Relaxed surfaces of Hf2ZrN2 (R-3m)

Miller indices refer to the conventional cell with roughly a = 3.2 Å, c = 23.3 Å. A slab's termination, or an adsorbate's site, needn't be the most stable one. Unless it was free, the lattice is the bulk crystal's, which may come from another functional.

A (0001) slab (4 Hf, 4 N and 2 Zr atoms), relaxed in RPBE:
10
Lattice="3.263 0 0 -1.6315 2.8258 0 0 0 28.1255" pbc="T T F"
Hf 0 0 7.532
N 1.631 0.942 8.784
Zr 0 1.884 10.117
N 0 0 11.481
Hf 1.631 0.942 12.786
Hf 0 1.884 15.34
N 0 0 16.645
Zr 1.631 0.942 18.009
N 0 1.884 19.341
Hf 0 0 20.594

A (0001) slab with O added as an adsorbate (16 Hf, 16 N, 1 O and 8 Zr atoms), relaxed in RPBE with the first 20 atoms held:
41
Lattice="6.5259 0 0 -3.263 5.6516 0 0 0 28.1255" pbc="T T F"
Hf 0 0 6.282
Hf 3.263 0 6.282
Hf -1.631 2.826 6.282
Hf 1.631 2.826 6.282
N 1.631 0.942 7.534
N 4.894 0.942 7.534
N 0 3.768 7.534
N 3.263 3.768 7.534
Zr 0 1.884 8.867
Zr 3.263 1.884 8.867
Zr -1.631 4.71 8.867
Zr 1.631 4.71 8.867
N 0 0 10.231
N 3.263 0 10.231
N -1.631 2.826 10.231
N 1.631 2.826 10.231
Hf 1.631 0.942 11.536
Hf 4.894 0.942 11.536
Hf 0 3.768 11.536
Hf 3.263 3.768 11.536
Hf 0 1.884 14.103
Hf 3.263 1.881 14.103
Hf -1.629 4.711 14.103
Hf 1.629 4.711 14.103
N 3.263 0 15.398
N 1.638 2.829 15.394
N 4.888 2.829 15.394
N 3.263 5.644 15.394
Zr 1.613 0.953 16.73
Zr 4.913 0.953 16.73
Zr 0 3.746 16.73
Zr 3.263 3.768 16.772
N 0 1.884 18.105
N 3.263 1.901 18.108
N -1.646 4.701 18.108
N 1.646 4.701 18.108
Hf 3.263 0 19.267
Hf 0 0.001 19.423
Hf -1.63 2.826 19.423
Hf 1.631 2.826 19.422
O 3.262 3.767 20.42

A (0001) slab with O added as an adsorbate (16 Hf, 16 N, 1 O and 8 Zr atoms), relaxed in RPBE with the first 20 atoms held:
41
Lattice="6.5259 0 0 -3.263 5.6516 0 0 0 28.1255" pbc="T T F"
Hf 0 0 6.282
Hf 3.263 0 6.282
Hf -1.631 2.826 6.282
Hf 1.631 2.826 6.282
N 1.631 0.942 7.534
N 4.894 0.942 7.534
N 0 3.768 7.534
N 3.263 3.768 7.534
Zr 0 1.884 8.867
Zr 3.263 1.884 8.867
Zr -1.631 4.71 8.867
Zr 1.631 4.71 8.867
N 0 0 10.231
N 3.263 0 10.231
N -1.631 2.826 10.231
N 1.631 2.826 10.231
Hf 1.631 0.942 11.536
Hf 4.894 0.942 11.536
Hf 0 3.768 11.536
Hf 3.263 3.768 11.536
Hf 0 1.884 14.092
Hf 3.263 1.889 14.091
Hf -1.636 4.707 14.091
Hf 1.636 4.707 14.091
N 3.263 0 15.392
N 1.636 2.828 15.408
N 4.89 2.828 15.408
N 3.263 5.647 15.408
Zr 1.632 0.942 16.735
Zr 4.894 0.942 16.735
Zr 0 3.769 16.735
Zr 3.263 3.768 16.801
N 0 1.884 17.994
N 3.263 1.892 18.084
N -1.639 4.706 18.084
N 1.639 4.706 18.084
Hf 3.263 0 19.257
Hf 0 0.082 19.442
Hf -1.56 2.785 19.442
Hf 1.56 2.785 19.442
O 0 1.884 20.568
